Relaxed structures: amorphous SiO2/HfO2 with an oxide layer of 75% Ho and 25% W

Each slab has the added oxide between SiO2 below and HfO2 above. Learned potentials melted, quenched and relaxed it. DFT then relaxed only its middle, for up to 12 steps.

A slab (Hf24Ho6O111Si24W2), relaxed in r2SCAN:
167
Lattice="10.5 0 0 0 10.5 0 0 0 29" pbc="T T F"
O 2.688 8.373 5.085
O 5.634 8.903 5.125
O 8.114 7.74 5.182
O 8.917 5.226 5.417
O 0.233 7.231 5.406
O 9.83 2.774 5.629
O 7.098 3.295 5.833
O 2.514 5.866 5.755
Si 9.237 6.753 5.845
Si 4.132 8.754 5.787
O 1.936 1.716 5.905
Si 1.753 7.309 5.932
Si 7.04 8.724 5.929
O 4.581 2.198 6.094
Si 8.638 3.799 6.13
O 4.945 4.82 6.075
O 7.721 10.191 6.148
O 3.812 10.216 6.394
O 10.269 0.332 6.501
Si 0.407 1.832 6.457
Si 5.612 3.394 6.498
Si 3.354 1.25 6.606
Si 3.883 5.871 6.65
O 4.424 7.41 6.675
Si 8.854 0.055 7.26
O 9.16 6.843 7.468
O 6.888 8.104 7.45
O 1.863 7.658 7.552
O 8.757 3.938 7.757
O 0.353 2.418 7.995
O 8.46 1.379 8.11
O 5.71 3.415 8.103
O 3.043 1.366 8.174
O 3.432 5.638 8.205
Si 8.254 7.881 8.322
O 9.001 9.326 8.305
Si 9.342 2.672 8.588
Si 2.546 6.866 8.83
Si 5.354 3.79 9.621
O 3.429 8.007 9.625
Si 3.002 2.038 9.656
O 7.739 7.217 9.707
O 3.769 3.471 9.795
O 1.733 6.016 9.941
O 5.807 5.312 9.968
O 9.501 2.846 10.18
O 1.542 2.186 10.307
O 3.814 1.001 10.563
O 6.179 2.769 10.553
Si 6.672 6.472 10.711
Si 0.148 2.091 11.088
Si 4.001 8.124 11.141
O 10.21 0.492 11.248
O 5.573 7.656 11.225
O 7.623 0.824 11.422
O 0.258 7.309 11.381
Si 1.562 6.376 11.515
Si 6.575 1.984 11.893
Si 8.862 0.023 12.034
O 3.026 7.098 11.982
O 8.703 8.888 12.046
O 3.904 9.491 11.962
Si 3.942 0.616 12.12
O 7.363 6.072 12.093
O 5.404 1.129 12.603
O 0.225 2.545 12.605
O 1.528 5.353 12.746
Si 10.071 8.027 12.66
O 7.041 3.102 12.966
O 2.917 1.283 13.158
O 0.629 9.022 13.254
Ho 6.933 7.815 13.456
O 8.993 0.415 13.601
O 5.29 5.332 13.555
O 9.474 6.914 13.622
Ho 0.858 0.545 13.818
W 6.913 4.606 14.135
Ho 3.338 6.067 14.119
Ho 0.592 3.927 14.264
O 4.898 8.5 14.345
O 8.77 4.554 14.416
O 2.782 4.219 14.884
O 7.145 6.341 14.961
O 8.158 8.719 14.984
Si 8.646 10.248 15.134
O 2.449 10.174 15.197
O 1.163 2.098 15.315
Ho 3.322 2.235 15.428
O 6.325 3.858 15.624
Hf 9.238 6.397 15.564
O 7.438 0.648 15.659
W 3.881 9.183 15.697
O 4.715 0.439 15.845
O 2.954 7.555 15.775
O 10.092 10.473 15.787
O 0.144 4.917 16.196
O 0.149 7.586 16.161
Hf 6.227 0.627 17.218
O 5.132 8.906 17.186
Ho 1.044 0.454 17.31
O 4.799 2.574 17.306
O 8.146 6.22 17.437
O 2.219 2.464 17.619
O 2.677 5.79 17.642
Hf 1.458 7.596 17.592
O 2.688 9.382 17.554
O 7.37 2.32 17.74
O 5.462 5.907 17.691
Hf 6.162 3.981 17.801
Hf 1.24 4.348 17.842
O 7.525 9.465 17.798
Hf 6.574 7.617 18.018
O 0.207 9.008 18.438
O 9.946 0.936 18.643
O 0.377 6.198 18.671
O 10.035 3.85 18.827
O 4.963 0.581 18.938
Hf 3.655 2.309 19.11
Hf 8.708 2.351 19.214
Hf 9.063 5.741 19.185
Hf 3.938 5.914 19.206
Hf 3.857 9.403 19.23
Hf 8.988 9.611 19.178
O 4.899 4.034 19.374
O 7.599 4.238 19.549
O 5.176 7.713 19.473
O 2.6 7.635 19.597
O 7.987 7.609 19.608
O 2.512 0.596 19.659
O 2.399 4.139 19.651
O 7.707 0.646 19.78
O 3.651 2.398 21.307
O 8.902 2.391 21.309
O 3.657 5.891 21.307
O 8.906 5.893 21.307
O 3.656 9.389 21.31
O 8.905 9.39 21.309
O 1.126 2.392 21.505
O 6.376 2.392 21.503
O 1.132 5.894 21.499
O 6.381 5.893 21.506
O 1.129 9.392 21.505
O 6.379 9.391 21.501
Hf 2.242 0.642 21.794
Hf 7.493 0.642 21.793
Hf 2.245 4.143 21.791
Hf 7.493 4.142 21.793
Hf 2.248 7.643 21.793
Hf 7.498 7.642 21.794
Hf 4.905 2.392 22.891
Hf 10.156 2.391 22.893
Hf 4.91 5.892 22.893
Hf 10.163 5.892 22.889
Hf 4.913 9.39 22.891
Hf 10.16 9.39 22.893
O 0.806 0.641 23.32
O 3.616 0.648 23.262
O 6.056 0.64 23.316
O 8.865 0.643 23.266
O 0.806 4.143 23.314
O 3.613 4.145 23.268
O 6.055 4.141 23.317
O 8.866 4.145 23.264
O 0.813 7.641 23.316
O 3.621 7.641 23.267
O 6.062 7.643 23.319
O 8.872 7.643 23.267

A slab (Hf24Ho6O111Si24W2), relaxed in r2SCAN:
167
Lattice="10.5 0 0 0 10.5 0 0 0 30" pbc="T T F"
O 8.064 9.692 5.37
O 6.904 7.275 5.611
O 8.141 2.042 5.811
O 1.685 6.778 5.881
O 9.667 7.594 5.886
O 1.143 9.414 5.875
O 4.306 6.373 6.008
Si 8.178 8.204 6.075
O 1.596 1.596 6.189
O 2.412 4.269 6.249
Si 8.206 0.493 6.365
Si 0.683 7.931 6.409
Si 2.838 5.842 6.535
O 10.346 3.455 6.564
Si 5.647 7.048 6.664
Si 0.858 0.258 6.757
Si 1.409 3.101 6.822
O 9.749 0.4 6.879
Si 8.802 3.103 6.888
O 8.108 4.556 7.063
O 5.395 8.51 7.393
O 6.993 0.261 7.46
O 7.948 8.412 7.696
O 6.148 6.028 7.812
O 0.767 7.976 8.039
O 2.857 6.079 8.129
Si 6.639 9.309 8.128
O 8.52 2.298 8.285
O 1.36 10.481 8.28
O 1.627 2.932 8.409
Si 7.375 5.182 8.38
Si 0.899 9.18 9.13
O 6.852 3.969 9.314
O 8.161 6.138 9.45
Si 2.559 5.731 9.646
Si 8.052 2.908 9.688
O 6.545 9.285 9.691
Si 2.127 3.036 9.941
O 3.187 4.256 9.935
O 0.94 5.665 9.928
O 2.318 8.808 9.875
O 9.368 3.777 10.09
O 4.923 0.655 10.275
O 10.318 9.309 10.284
O 2.692 1.721 10.581
O 7.727 1.756 10.709
O 3.43 6.621 10.664
Si 10.395 4.757 10.806
Si 5.658 9.861 10.889
Si 8.082 6.533 11.047
Si 3.109 8.19 11.121
O 1.043 3.534 11.222
O 8.305 8.105 11.225
Si 4.145 1.583 11.344
O 4.611 8.746 11.343
O 4.86 2.937 11.715
O 9.485 5.78 11.687
Si 9.561 9.016 11.73
O 6.81 6.087 11.903
Si 7.793 0.922 12.108
O 6.564 10.362 12.113
O 9.127 0.025 12.186
Ho 4.783 5.009 12.19
O 2.295 8.227 12.463
O 3.885 0.692 12.692
O 2.759 4.869 12.799
O 10.207 8.221 12.935
Si 1.649 3.784 12.996
O 7.655 1.965 13.303
O 2.134 2.357 13.534
O 0.282 4.341 13.548
O 5.994 4.452 13.925
O 4.587 7.045 13.991
Si 3.338 1.378 14.076
Ho 10.34 6.405 14.067
O 7.469 8.721 14.277
Ho 6.573 6.542 14.364
Ho 3.102 8.405 14.352
Hf 6.472 2.704 14.689
O 2.711 0.133 14.914
O 4.506 2.135 14.881
O 8.575 6.232 15.242
O 1.371 7.331 15.364
O 9.697 10.421 15.443
W 7.991 9.864 15.51
O 6.833 0.697 15.609
O 7.717 3.436 16.049
O 1.195 2.363 16.127
O 2.75 4.798 16.092
O 10.417 4.962 16.436
Ho 1.151 0.156 16.482
O 6.236 5.746 16.59
W 1.347 3.963 16.847
Hf 8.106 5.146 16.879
Si 1.535 7.647 16.94
O 2.87 8.632 16.889
O 7.862 8.897 16.998
O 0.298 8.543 17.502
Ho 4.34 5.391 17.644
O 1.856 6.487 18.028
O 2.71 0.429 18.267
O 2.754 3.655 18.293
O 0.118 0.604 18.402
O 5.316 3.523 18.381
O 5.255 0.334 18.501
O 0.327 3.495 18.48
O 4.979 7.415 18.474
O 8.177 0.381 18.608
Hf 4.018 9.194 18.617
O 8.147 3.952 18.723
Hf 9.069 8.939 18.741
Hf 3.991 2.001 18.85
O 8.137 7.034 18.774
Hf 9.233 2.129 18.986
Hf 1.35 0.244 19.943
Hf 6.49 7.373 19.902
O 2.51 8.887 19.883
Hf 6.685 0.291 20.018
Hf 6.577 3.681 19.96
Hf 1.535 3.832 20.085
Hf 1.594 6.951 20.088
O 2.577 1.994 20.29
O 2.804 5.464 20.26
O 7.709 9.04 20.253
O 10.483 9.064 20.339
O 7.786 2.044 20.395
O 5.81 5.514 20.37
O 5.226 9.092 20.425
O 0.025 2.013 20.527
O 5.264 2.023 20.47
O 0.214 5.524 20.461
O 1.223 0.268 22.123
O 6.472 0.274 22.13
O 1.223 3.775 22.124
O 6.479 3.772 22.132
O 1.227 7.271 22.123
O 6.478 7.265 22.128
O 3.947 0.274 22.325
O 9.193 0.271 22.315
O 3.948 3.771 22.317
O 9.199 3.775 22.328
O 3.951 7.271 22.325
O 9.2 7.275 22.32
Hf 5.063 2.023 22.615
Hf 10.309 2.021 22.603
Hf 5.065 5.52 22.611
Hf 10.314 5.525 22.609
Hf 5.061 9.022 22.611
Hf 10.313 9.025 22.605
Hf 2.472 0.271 23.71
Hf 7.726 0.27 23.712
Hf 2.475 3.771 23.707
Hf 7.727 3.772 23.718
Hf 2.475 7.27 23.711
Hf 7.728 7.271 23.713
O 1.176 2.021 24.076
O 3.617 2.026 24.136
O 6.429 2.025 24.091
O 8.871 2.017 24.131
O 1.177 5.526 24.086
O 3.62 5.517 24.131
O 6.43 5.521 24.09
O 8.873 5.526 24.136
O 1.18 9.023 24.08
O 3.621 9.02 24.136
O 6.432 9.021 24.082
O 8.874 9.024 24.133

A slab (Hf24Ho6O111Si24W2), relaxed in r2SCAN:
167
Lattice="10.5 0 0 0 10.5 0 0 0 30" pbc="T T F"
O 3.106 8.949 5.395
O 0.48 10.253 5.424
O 5.95 8.423 5.546
O 4.925 0.256 5.875
O 8.492 9.428 5.983
O 8.967 1.576 6.124
Si 4.584 9.181 6.073
Si 1.683 9.349 6.118
O 7.892 6.78 6.221
Si 9.61 0.079 6.302
Si 7.364 8.308 6.39
O 0.907 7.991 6.511
O 6.48 2.259 6.639
O 8.209 4.13 6.814
O 10.202 5.732 6.934
Si 8.014 2.541 7.046
Si 5.309 1.259 7.08
Si 8.597 5.654 7.165
O 3.987 2.076 7.448
O 2.145 10.183 7.43
Si 0.682 6.831 7.59
O 4.511 8.769 7.667
O 10.131 0.107 7.86
O 2.105 6.207 7.961
O 7.072 8.589 7.974
O 5.833 0.377 8.342
Si 1.116 0.447 8.423
O 1.533 2.036 8.408
O 8.243 2.182 8.618
Si 3.064 2.583 8.646
Si 5.747 9.278 8.612
O 3.358 4.165 8.714
O 8.265 6.064 8.715
O 0.012 7.313 8.994
Si 2.675 5.5 9.281
Si 9.062 6.989 9.837
O 3.785 6.486 9.91
O 0.948 0.05 9.967
O 3.584 1.893 10.066
Si 8.661 2.629 10.092
O 5.401 8.699 10.074
O 10.166 3.262 10.241
O 2.754 8.854 10.281
O 1.575 5.114 10.388
O 7.662 3.8 10.629
Si 4.019 7.926 10.635
O 9.056 8.416 10.661
O 7.391 6.586 10.834
O 8.576 1.337 11.04
O 9.561 5.656 10.963
Si 0.288 4.503 11.068
Si 1.744 9.773 11.13
Si 7.912 5.184 11.405
Si 3.687 1.474 11.639
O 2.512 0.411 12.001
O 0.746 8.878 12.039
O 5.096 0.817 12.105
O 5.165 5.276 12.154
O 4.253 7.827 12.191
Si 9.633 8.695 12.165
O 3.503 2.85 12.517
Si 8.731 1.139 12.635
O 0.557 4.233 12.613
Ho 6.235 7.368 12.605
O 9.147 10.096 12.903
O 7.697 5.069 12.955
O 8.951 7.659 13.178
O 9.864 2.069 13.258
W 4.316 4.322 13.345
O 7.335 1.393 13.38
Si 5.951 0.473 13.473
O 6.481 9.425 13.484
Si 0.046 3.38 13.913
O 3.154 5.352 14.073
O 5.635 3.959 14.533
O 6.515 6.913 14.734
O 5.303 0.917 14.848
O 1.349 2.879 14.769
O 9.527 4.215 14.801
Ho 8.084 8.774 14.88
Hf 7.784 5.179 14.986
O 8.678 6.815 15.905
O 0.574 8.079 16.036
O 2.659 0.508 16.07
O 0 1.113 16.288
W 1.559 1.854 16.334
Ho 5.635 2.452 16.291
O 3.639 8.446 16.438
O 3.561 2.895 16.506
O 7.205 4.169 16.569
Ho 5.489 7.378 16.652
O 3.784 5.837 16.815
Si 9.978 7.13 16.795
O 7.053 9.069 16.78
Hf 2.237 7.13 16.884
O 0.388 5.81 17.003
O 1.432 3.197 17.74
Ho 3.617 10.062 17.915
Hf 3.455 4.196 17.993
O 5.567 0.813 18.072
O 9.593 8.066 18.113
O 5.379 3.588 18.338
O 1.67 0.62 18.415
O 8.999 3.177 18.381
O 6.065 6.187 18.365
O 8.923 0.238 18.603
O 8.914 5.704 18.637
O 2.044 8.361 18.561
Hf 6.979 9.888 18.635
Hf 0.068 4.467 18.727
Hf 7.263 4.464 18.657
O 2.03 5.611 18.714
O 5.155 8.695 18.808
Hf 0.179 9.741 18.902
O 3.3 3.187 19.805
Hf 8.883 1.883 19.994
Ho 5.327 2.036 20.004
Hf 5.657 7.157 20.049
O 7.42 8.376 19.963
Hf 1.909 1.819 20.107
Hf 1.859 7.009 20.131
Hf 8.98 7.124 20.069
O 0.231 3.036 20.209
O 7.262 3.131 20.178
O 7.14 0.575 20.445
O 0.175 8.348 20.375
O 0.162 0.494 20.533
O 3.572 0.559 20.457
O 0.201 5.774 20.493
O 3.779 6.398 20.485
O 7.23 5.843 20.574
O 1.941 1.746 22.188
O 5.442 1.745 22.192
O 8.942 1.746 22.191
O 1.943 6.997 22.197
O 5.442 6.993 22.194
O 8.945 6.997 22.194
O 1.946 4.47 22.387
O 5.444 4.467 22.388
O 8.945 4.47 22.391
O 1.945 9.718 22.39
O 5.445 9.717 22.386
O 8.944 9.718 22.388
Hf 0.193 0.333 22.672
Hf 3.696 0.331 22.672
Hf 7.196 0.333 22.675
Hf 0.195 5.585 22.679
Hf 3.695 5.584 22.677
Hf 7.195 5.582 22.676
Hf 1.944 2.995 23.774
Hf 5.444 2.995 23.777
Hf 8.944 2.995 23.777
Hf 1.943 8.247 23.782
Hf 5.444 8.246 23.778
Hf 8.944 8.246 23.779
O 0.194 1.7 24.144
O 3.694 1.699 24.142
O 7.195 1.699 24.149
O 7.195 6.95 24.148
O 0.197 4.14 24.201
O 3.694 4.141 24.202
O 7.193 4.14 24.203
O 0.193 6.951 24.153
O 3.696 6.95 24.15
O 0.194 9.394 24.201
O 3.695 9.392 24.202
O 7.192 9.391 24.202

A slab (Hf24Ho6O111Si24W2), relaxed in r2SCAN:
167
Lattice="10.5 0 0 0 10.5 0 0 0 30" pbc="T T F"
O 5.563 3.87 5.419
O 8.309 4.967 5.433
O 2.836 3.386 5.653
O 0.028 6.51 5.692
O 0.514 9.245 5.808
O 0.252 3.848 5.916
O 1.137 1.319 6.11
Si 7.028 4.199 6.12
Si 9.777 5.136 6.155
O 6.629 0.207 6.313
O 9.182 0.542 6.332
O 7.637 2.713 6.329
Si 4.324 3.213 6.295
O 4.456 1.588 6.423
Si 1.472 2.885 6.389
Si 0.607 7.782 6.522
O 4.326 9.26 6.472
Si 0.201 0.11 6.643
Si 7.81 1.194 6.828
O 2.194 7.564 6.841
Si 5.103 0.162 6.865
O 6.644 5.121 7.416
Si 3.623 8.075 7.411
O 4.559 6.758 7.625
O 4.365 4.037 7.717
O 9.522 5.233 7.742
O 10.154 7.907 7.846
O 1.792 2.909 7.981
Si 5.218 5.362 8.184
O 0.399 10.289 8.265
O 7.838 1.337 8.43
O 5.194 0.178 8.473
O 3.38 8.829 8.837
Si 10.381 8.952 9.078
Si 9.422 4.905 9.303
Si 1.653 3.44 9.476
O 8.127 3.943 9.459
Si 7.948 2.332 9.68
O 0.198 4.039 9.717
Si 4.408 9.777 9.671
O 5.418 5.333 9.756
O 2.656 4.624 10.001
O 0.877 8.023 10.009
O 9.2 9.387 10.076
O 9.486 6.185 10.326
O 9.262 1.865 10.495
O 1.827 2.238 10.538
O 5.608 9.026 10.47
O 6.626 2.21 10.616
O 3.36 10.335 10.8
Si 0.173 7.036 11.092
Si 5.459 5.589 11.342
Si 2.6 5.167 11.549
O 6.495 6.79 11.575
O 0.621 10.268 11.602
Si 9.455 9.577 11.71
O 3.951 5.995 11.836
O 1.272 6.062 11.769
Si 6.355 8.391 11.777
Si 2.214 10.188 11.988
Si 9.327 1.974 12.103
Si 1.742 2.445 12.141
Si 6.591 2.812 12.14
O 5.87 4.254 12.148
O 7.803 9.063 12.08
O 10.064 8.037 12.265
O 2.552 3.824 12.52
O 8.962 0.47 12.598
O 0.221 2.563 12.638
O 8.152 2.979 12.607
O 2.551 1.178 12.783
O 5.889 1.725 13.087
O 2.424 9.018 13.06
O 5.612 8.698 13.164
Ho 7.041 10.252 14.023
Ho 4.052 2.112 14.328
Ho 3.874 8.252 14.534
Ho 0.515 8.451 14.582
O 4.693 0.119 14.823
O 4.69 6.136 14.761
O 2.086 6.917 14.82
O 9.222 9.707 14.913
O 1.876 2.276 15.108
O 5.596 3.622 15.628
O 1.674 10.152 15.6
O 7.462 1.263 15.718
W 5.119 5.261 16.255
O 6.926 9.398 16.351
W 1.771 1.171 16.509
O 0.221 7.589 16.49
Hf 8.751 0.073 16.602
Ho 5.599 0.627 16.707
O 3.446 8.01 16.73
O 3.627 1.774 16.763
Hf 1.79 6.546 16.796
O 10.476 1.493 16.872
O 6.32 6.401 16.979
O 3.433 4.946 17.059
O 0.904 4.928 18.118
O 1.791 2.461 18.244
O 2.093 10.326 18.233
Ho 6.763 8.277 18.31
O 8.52 1.722 18.385
O 8.633 9.566 18.377
O 5.126 9.837 18.422
O 5.472 1.927 18.517
Hf 10.316 3.067 18.55
O 8.649 4.32 18.536
O 5.526 4.393 18.451
Hf 3.723 3.113 18.582
Hf 3.359 8.677 18.61
O 2.09 7.167 18.818
Hf 7.098 3.017 19.068
O 4.759 7.347 19.29
O 7.19 6.699 19.769
Hf 8.776 0.241 20.008
O 10.458 1.662 19.976
Hf 1.419 5.667 19.954
Hf 5.407 5.704 20.032
Hf 5.29 0.481 20.119
Hf 1.674 0.575 20.077
O 3.507 1.739 20.095
Hf 8.816 5.644 20.116
O 3.443 4.575 20.158
O 10.337 6.804 20.22
O 7.039 1.609 20.476
O 10.479 4.189 20.465
O 3.417 9.647 20.51
O 6.923 9.578 20.456
O 0.041 9.756 20.541
O 7.001 4.304 20.612
O 1.716 0.231 22.158
O 5.221 0.228 22.157
O 8.72 0.232 22.159
O 1.726 5.481 22.172
O 5.224 5.48 22.172
O 8.727 5.485 22.178
O 1.72 2.954 22.363
O 5.223 2.953 22.36
O 8.723 2.958 22.366
O 1.725 8.201 22.355
O 5.223 8.199 22.356
O 8.724 8.204 22.364
Hf 3.474 9.318 22.638
Hf 6.972 9.317 22.642
Hf 10.475 9.319 22.64
Hf 3.473 4.069 22.652
Hf 6.973 4.072 22.657
Hf 10.473 4.072 22.659
Hf 1.72 1.479 23.746
Hf 5.221 1.479 23.745
Hf 8.72 1.479 23.747
Hf 1.726 6.735 23.753
Hf 5.224 6.733 23.754
Hf 8.726 6.736 23.76
O 3.471 0.186 24.11
O 6.97 0.185 24.114
O 10.468 0.184 24.115
O 3.476 5.438 24.126
O 6.974 5.438 24.132
O 10.481 5.439 24.135
O 3.471 2.627 24.175
O 6.97 2.626 24.179
O 10.471 2.626 24.181
O 3.475 7.883 24.174
O 6.972 7.881 24.175
O 10.478 7.882 24.174

A slab (Hf24Ho6O111Si24W2), relaxed in r2SCAN:
167
Lattice="10.5 0 0 0 10.5 0 0 0 30" pbc="T T F"
O 8.124 0.929 5.464
O 7.974 6.078 5.608
O 0.269 1.223 5.736
O 9.106 3.44 5.665
O 7.489 8.835 5.681
O 5.513 0.102 5.778
Si 9.298 1.867 6.102
Si 7.098 10.354 6.126
O 2.879 0.58 6.277
O 4.642 2.486 6.369
Si 8.251 4.642 6.387
O 5.643 7.14 6.402
Si 7.268 7.373 6.362
O 1.047 9.253 6.541
O 6.774 4.021 6.587
O 4.247 4.987 6.624
Si 1.318 0.357 6.657
Si 4.408 0.924 6.661
O 2.831 7.26 6.72
Si 4.265 6.544 7.044
Si 5.257 3.793 7.056
Si 1.547 7.996 7.447
O 7.22 0.104 7.738
O 9.171 1.807 7.723
O 0.276 7.023 7.73
O 9.016 5.047 7.776
O 8.074 7.434 7.795
O 1.049 0.831 8.194
O 4.71 0.629 8.251
Si 9.333 6.546 8.35
O 5.75 8.758 8.554
O 5.366 3.629 8.668
O 4.401 6.579 8.666
Si 6.03 10.327 8.792
Si 10.263 1.562 8.875
O 2.059 8.61 8.855
O 2.837 3.448 9.228
O 0.297 3.052 9.26
Si 5.279 7.584 9.617
Si 4.355 3.373 9.886
O 9.302 6.699 9.951
O 10.323 9.245 9.97
O 9.456 1.097 10.205
Si 1.503 3.546 10.175
O 6.502 0.085 10.26
Si 1.423 8.955 10.271
O 6.43 6.783 10.36
O 4.974 2.068 10.605
O 1.215 5.043 10.726
O 4.376 8.305 10.822
Si 9.833 7.944 10.905
O 4.402 4.417 11.165
O 2.383 9.914 11.229
O 0.963 7.694 11.253
Si 5.949 1.074 11.428
O 1.641 2.578 11.502
Si 9.052 1.241 11.78
Ho 7.698 6.233 11.909
O 8.588 8.292 11.853
Si 3.874 9.359 11.918
O 7.43 1.398 12.053
O 4.94 0.065 12.223
Si 0.851 5.624 12.214
O 9.634 2.675 12.305
O 9.857 6.171 12.374
O 9.775 0.09 12.668
Si 4.852 4.192 12.694
Si 0.67 2.823 12.844
O 2.185 6.321 12.882
O 5.39 2.754 13.105
O 5.885 5.37 13.098
O 0.851 4.353 13.273
O 3.401 9.016 13.409
Ho 1.499 10.334 13.483
O 3.606 4.244 13.835
O 1.1 1.827 13.975
O 7.379 7.156 13.963
Ho 8.826 8.96 13.976
O 0.417 8.576 14.142
Si 2.788 5.66 14.215
O 4.06 6.654 14.581
O 3.393 0.749 14.772
W 5.891 6.533 14.88
O 7.952 0.216 15.003
Hf 4.463 2.344 14.954
O 1.787 5.716 15.461
Ho 4 9.414 15.599
Hf 0.717 7.441 15.758
O 6.32 2.473 15.88
O 6.088 5.197 15.943
O 5.78 7.999 15.898
O 9.321 8.119 16.14
O 2.111 8.692 16.28
W 7.375 1.039 16.443
O 3.869 3.193 16.519
O 5.746 0.06 16.551
O 8.873 2.083 16.801
O 0.558 7.209 17.857
O 7.873 10.227 17.904
Hf 5.566 3.744 17.966
O 3.622 10.138 17.99
Ho 2.388 3.588 18.144
O 0.259 4.389 18.111
O 7.475 4.735 18.105
O 4.038 5.061 18.114
O 7.45 7.519 18.137
O 3.904 7.634 18.133
Hf 9.237 8.443 18.16
Ho 5.721 8.771 18.224
O 0.37 9.813 18.177
Hf 8.995 3.464 18.387
Hf 2.165 8.62 18.418
O 6.966 2.189 18.502
O 4.35 2.504 18.993
O 1.872 1.755 19.167
Hf 3.732 0.781 19.59
O 9.333 1.892 19.633
Hf 0.458 5.882 19.621
Hf 0.385 0.573 19.696
Hf 7.575 0.723 19.707
Hf 7.39 6.119 19.661
Hf 3.986 6.227 19.7
O 9.309 7.119 19.742
O 2.09 7.184 19.884
O 5.692 10.3 19.937
O 5.731 4.705 20.031
O 5.706 7.301 19.972
O 9.133 4.619 20.148
O 2.17 4.653 20.094
O 9.093 9.842 20.128
O 2.144 9.887 20.158
O 0.415 0.562 21.779
O 3.915 0.569 21.776
O 7.415 0.57 21.778
O 0.419 5.812 21.783
O 3.916 5.821 21.78
O 7.415 5.822 21.783
O 0.417 3.286 21.973
O 3.916 3.294 21.976
O 7.419 3.296 21.971
O 0.416 8.536 21.964
O 3.917 8.543 21.978
O 7.415 8.543 21.976
Hf 2.166 4.408 22.265
Hf 5.667 4.412 22.261
Hf 9.169 4.41 22.265
Hf 2.165 9.656 22.257
Hf 5.665 9.66 22.263
Hf 9.166 9.659 22.258
Hf 0.415 1.819 23.364
Hf 3.915 1.821 23.361
Hf 7.416 1.825 23.36
Hf 0.416 7.074 23.362
Hf 3.915 7.072 23.367
Hf 7.415 7.075 23.367
O 2.164 0.527 23.729
O 5.663 0.531 23.732
O 9.165 0.529 23.731
O 2.168 5.779 23.737
O 5.664 5.781 23.735
O 9.166 5.781 23.736
O 2.164 2.968 23.794
O 5.668 2.972 23.786
O 9.166 2.971 23.791
O 2.161 8.221 23.788
O 5.666 8.223 23.795
O 9.169 8.223 23.787
